Relaxed structures: I4/mcm Fe2B(001) on P21 HfZrO4(001) [ferroelectric hafnia (100)]

1 cell of Fe2B(001) on 1 of HfZrO4(001), with [100] along [100]; the film is strained by −0.4% and −0.8% in the plane and +0.7% along its normal. The learned potential PET-MAD placed the film on the substrate, for up to three pairs of terminations. DFT then relaxed up to 6 Å on each side of the interface, with the rest of the substrate held and the rest of the film rigid, and the same atoms of each slab alone.

The interface (12 B, 24 Fe, 8 Hf, 32 O and 8 Zr atoms), relaxed in r2SCAN+rVV10:
84
Lattice="5.0394 0 0 0 5.0603 0 0 0 48" pbc="T T F"
O 5.006 1.251 7.272
O 2.551 3.938 7.446
Zr 3.819 2.526 8.229
Zr 1.22 0.051 8.38
O 2.286 1.614 9.082
O 4.958 3.786 9.353
O 4.916 1.265 9.876
O 2.312 4.186 10.2
Hf 1.201 2.529 10.807
Hf 3.86 0.02 11.125
O 2.828 1.747 11.701
O 0.189 3.791 12.11
O 0.182 1.266 12.427
O 2.894 4.362 12.913
Zr 3.859 2.51 13.444
Zr 1.175 5.04 13.774
O 2.14 1.832 14.304
O 4.842 3.784 14.847
O 4.833 1.252 15.017
O 2.173 4.335 15.543
Hf 1.164 2.516 16.064
Hf 3.871 5.046 16.4
O 2.862 1.805 16.922
O 0.202 3.782 17.447
O 0.193 1.254 17.617
O 2.895 4.362 18.16
Zr 3.86 2.51 18.691
Zr 1.176 5.04 19.021
O 2.141 1.832 19.551
O 4.843 3.784 20.094
O 4.834 1.252 20.264
O 2.174 4.335 20.789
Hf 1.165 2.516 21.311
Hf 3.872 5.046 21.647
O 2.863 1.805 22.169
O 0.217 3.787 22.702
O 0.217 1.273 22.852
O 2.892 4.327 23.365
Zr 3.865 2.519 23.937
Zr 1.167 5.015 24.267
O 2.388 1.59 25.053
O 4.951 1.259 25.389
O 4.804 3.818 25.356
O 2.206 4.105 25.879
Hf 1.055 2.604 26.615
Hf 3.621 0.256 26.663
O 1.914 1.007 27.622
O 4.347 2.062 27.668
Fe 4.466 3.762 28.942
Fe 1.915 4.36 29.04
Fe 0.229 1.012 29.122
Fe 2.749 2.034 29.14
B 3.577 0.246 30.194
B 1.057 2.775 30.219
Fe 1.903 1.076 31.197
Fe 4.421 1.948 31.192
Fe 2.753 3.633 31.19
Fe 0.22 4.457 31.184
B 3.593 0.26 32.237
B 1.073 2.775 32.227
Fe 0.23 1.097 33.315
Fe 2.751 1.943 33.316
Fe 4.436 3.632 33.311
Fe 1.91 4.467 33.314
B 3.587 0.254 34.376
B 1.068 2.784 34.376
Fe 1.91 1.099 35.44
Fe 4.429 1.939 35.44
Fe 2.746 3.629 35.44
Fe 0.226 4.469 35.44
B 3.587 0.254 36.503
B 1.068 2.784 36.503
Fe 0.226 1.099 37.567
Fe 2.746 1.939 37.567
Fe 4.429 3.629 37.567
Fe 1.91 4.469 37.567
B 3.587 0.254 38.63
B 1.068 2.784 38.63
Fe 1.91 1.099 39.694
Fe 4.429 1.939 39.694
Fe 2.746 3.629 39.694
Fe 0.226 4.469 39.694
B 3.587 0.254 40.758
B 1.068 2.784 40.758

The strained slab of I4/mcm Fe2B(001) alone (12 B and 24 Fe atoms), relaxed in r2SCAN+rVV10:
36
Lattice="5.0394 0 0 0 5.0603 0 0 0 25.6" pbc="T T F"
Fe 0.24 1.136 6.956
Fe 2.76 1.906 6.956
Fe 4.512 3.667 6.956
Fe 1.993 4.436 6.956
B 3.636 0.256 8.03
B 1.116 2.786 8.029
Fe 1.957 1.102 9.078
Fe 4.477 1.94 9.078
Fe 2.795 3.632 9.078
Fe 0.275 4.47 9.078
B 3.636 0.256 10.129
B 1.116 2.786 10.129
Fe 0.275 1.101 11.204
Fe 2.795 1.941 11.204
Fe 4.477 3.631 11.204
Fe 1.957 4.471 11.204
B 3.636 0.256 12.268
B 1.116 2.786 12.268
Fe 1.958 1.101 13.332
Fe 4.478 1.941 13.332
Fe 2.794 3.631 13.332
Fe 0.275 4.471 13.332
B 3.636 0.256 14.395
B 1.116 2.786 14.395
Fe 0.275 1.101 15.459
Fe 2.794 1.941 15.459
Fe 4.478 3.631 15.459
Fe 1.958 4.471 15.459
B 3.636 0.256 16.523
B 1.116 2.786 16.523
Fe 1.958 1.101 17.586
Fe 4.478 1.941 17.586
Fe 2.794 3.631 17.586
Fe 0.275 4.471 17.586
B 3.636 0.256 18.65
B 1.116 2.786 18.65

The interface (12 B, 24 Fe, 8 Hf, 32 O and 8 Zr atoms), relaxed in r2SCAN+rVV10:
84
Lattice="5.0394 0 0 0 5.0603 0 0 0 48" pbc="T T F"
O 0.007 1.216 7.223
O 2.485 3.902 7.413
Hf 1.207 2.496 8.152
Hf 3.809 0.032 8.334
O 2.71 1.572 9.019
O 0.101 3.769 9.26
O 0.096 1.246 9.806
O 2.776 4.206 10.147
Zr 3.832 2.51 10.763
Zr 1.189 0.005 11.054
O 2.172 1.769 11.644
O 4.861 3.786 12.077
O 4.843 1.26 12.382
O 2.172 4.335 12.86
Hf 1.163 2.516 13.382
Hf 3.87 5.046 13.717
O 2.861 1.805 14.239
O 0.201 3.782 14.765
O 0.192 1.254 14.935
O 2.894 4.362 15.478
Zr 3.859 2.51 16.008
Zr 1.175 5.04 16.338
O 2.14 1.832 16.869
O 4.842 3.784 17.412
O 4.833 1.252 17.581
O 2.173 4.335 18.107
Hf 1.164 2.516 18.629
Hf 3.871 5.046 18.964
O 2.862 1.805 19.486
O 0.202 3.782 20.012
O 0.193 1.254 20.181
O 2.895 4.362 20.724
Zr 3.86 2.51 21.255
Zr 1.176 5.04 21.585
O 2.141 1.832 22.115
O 4.839 3.799 22.639
O 4.829 1.279 22.854
O 2.169 4.326 23.336
Hf 1.162 2.517 23.883
Hf 3.873 5.05 24.209
O 2.808 1.803 24.822
O 0.134 3.71 25.22
O 0.19 1.201 25.547
O 2.867 4.412 25.857
Zr 3.778 2.596 26.52
Zr 1.183 4.941 26.818
O 2.013 2.895 27.648
O 4.605 4.086 27.782
Fe 2.195 1.325 29.034
Fe 4.602 0.667 29.096
Fe 0.445 2.967 29.174
Fe 2.947 3.981 29.159
B 1.277 4.798 30.217
B 3.794 2.259 30.29
Fe 2.957 0.573 31.245
Fe 0.461 1.404 31.242
Fe 4.649 3.963 31.246
Fe 2.116 3.104 31.25
B 3.813 2.265 32.27
B 1.289 4.784 32.3
Fe 4.647 0.58 33.367
Fe 2.138 1.417 33.367
Fe 0.448 3.1 33.37
Fe 2.972 3.943 33.372
B 3.808 2.262 34.432
B 1.289 4.792 34.432
Fe 2.967 0.577 35.495
Fe 0.447 1.417 35.495
Fe 2.13 3.107 35.495
Fe 4.65 3.947 35.495
B 3.808 2.262 36.559
B 1.289 4.792 36.559
Fe 4.65 0.577 37.622
Fe 2.13 1.417 37.622
Fe 0.447 3.107 37.622
Fe 2.967 3.947 37.622
B 3.808 2.262 38.686
B 1.289 4.792 38.686
Fe 2.967 0.577 39.749
Fe 0.447 1.417 39.749
Fe 2.13 3.107 39.749
Fe 4.65 3.947 39.749
B 3.808 2.262 40.813
B 1.289 4.792 40.813

The interface (12 B, 24 Fe, 8 Hf, 32 O and 8 Zr atoms), relaxed in r2SCAN+rVV10:
84
Lattice="5.0394 0 0 0 5.0603 0 0 0 48" pbc="T T F"
O 0.007 1.216 7.095
O 2.485 3.902 7.285
Hf 1.207 2.496 8.024
Hf 3.809 0.032 8.207
O 2.71 1.572 8.891
O 0.101 3.769 9.132
O 0.096 1.246 9.678
O 2.776 4.206 10.02
Zr 3.832 2.51 10.635
Zr 1.189 0.005 10.926
O 2.172 1.769 11.516
O 4.861 3.786 11.95
O 4.843 1.26 12.254
O 2.172 4.335 12.733
Hf 1.163 2.516 13.254
Hf 3.87 5.046 13.59
O 2.861 1.805 14.112
O 0.201 3.782 14.637
O 0.192 1.254 14.807
O 2.894 4.362 15.35
Zr 3.859 2.51 15.88
Zr 1.175 5.04 16.211
O 2.14 1.832 16.741
O 4.842 3.784 17.284
O 4.833 1.252 17.454
O 2.173 4.335 17.979
Hf 1.164 2.516 18.501
Hf 3.871 5.046 18.837
O 2.862 1.805 19.359
O 0.202 3.782 19.884
O 0.193 1.254 20.054
O 2.895 4.362 20.597
Zr 3.86 2.51 21.127
Zr 1.176 5.04 21.458
O 2.141 1.832 21.988
O 4.844 3.779 22.504
O 4.831 1.238 22.719
O 2.171 4.314 23.242
Hf 1.158 2.505 23.755
Hf 3.859 5.03 24.085
O 2.819 1.746 24.625
O 0.166 3.765 25.079
O 0.15 1.236 25.336
O 2.904 4.309 25.925
Zr 3.848 2.482 26.423
Zr 1.189 0.004 26.631
O 2.1 1.799 27.184
O 0.103 3.592 27.692
B 4.342 0.763 28.494
Fe 2.572 1.571 29.07
Fe 0.181 2.386 29.237
Fe 3.397 4.066 29.239
Fe 0.947 4.817 29.344
B 4.279 0.691 30.266
B 1.803 3.171 30.41
Fe 0.905 1.501 31.377
Fe 3.456 2.329 31.353
Fe 0.066 4.052 31.413
Fe 2.62 4.907 31.372
B 1.773 3.197 32.394
B 4.283 0.673 32.497
Fe 2.598 1.521 33.493
Fe 0.094 2.362 33.504
Fe 3.437 4.032 33.496
Fe 0.937 4.88 33.506
B 4.282 0.665 34.56
B 1.762 3.195 34.56
Fe 0.921 1.51 35.623
Fe 3.44 2.35 35.623
Fe 0.084 4.04 35.623
Fe 2.604 4.88 35.623
B 4.282 0.665 36.687
B 1.762 3.195 36.687
Fe 2.604 1.51 37.75
Fe 0.084 2.35 37.75
Fe 3.44 4.04 37.75
Fe 0.921 4.88 37.75
B 4.282 0.665 38.814
B 1.762 3.195 38.814
Fe 0.921 1.51 39.877
Fe 3.44 2.35 39.877
Fe 0.084 4.04 39.877
Fe 2.604 4.88 39.877
B 1.762 3.195 40.941

The strained slab of I4/mcm Fe2B(001) alone (12 B and 24 Fe atoms), relaxed in r2SCAN+rVV10:
36
Lattice="5.0394 0 0 0 5.0603 0 0 0 25.92" pbc="T T F"
B 4.271 0.592 6.918
Fe 2.597 1.478 7.632
Fe 0.114 2.272 7.632
Fe 3.389 3.972 7.631
Fe 0.906 4.767 7.633
B 4.271 0.592 8.743
B 1.752 3.122 8.766
Fe 0.906 1.429 9.771
Fe 3.439 2.272 9.771
Fe 0.064 3.973 9.771
Fe 2.597 4.815 9.771
B 4.271 0.592 10.848
B 1.752 3.122 10.786
Fe 2.587 1.442 11.895
Fe 0.077 2.281 11.895
Fe 3.426 3.963 11.895
Fe 0.916 4.802 11.895
B 4.271 0.592 12.96
B 1.752 3.122 12.96
Fe 0.91 1.437 14.024
Fe 3.43 2.277 14.024
Fe 0.073 3.967 14.024
Fe 2.593 4.807 14.024
B 4.271 0.592 15.087
B 1.752 3.122 15.087
Fe 2.593 1.437 16.151
Fe 0.073 2.277 16.151
Fe 3.43 3.967 16.151
Fe 0.91 4.807 16.151
B 4.271 0.592 17.214
B 1.752 3.122 17.214
Fe 0.91 1.437 18.278
Fe 3.43 2.277 18.278
Fe 0.073 3.967 18.278
Fe 2.593 4.807 18.278
B 1.752 3.122 19.341
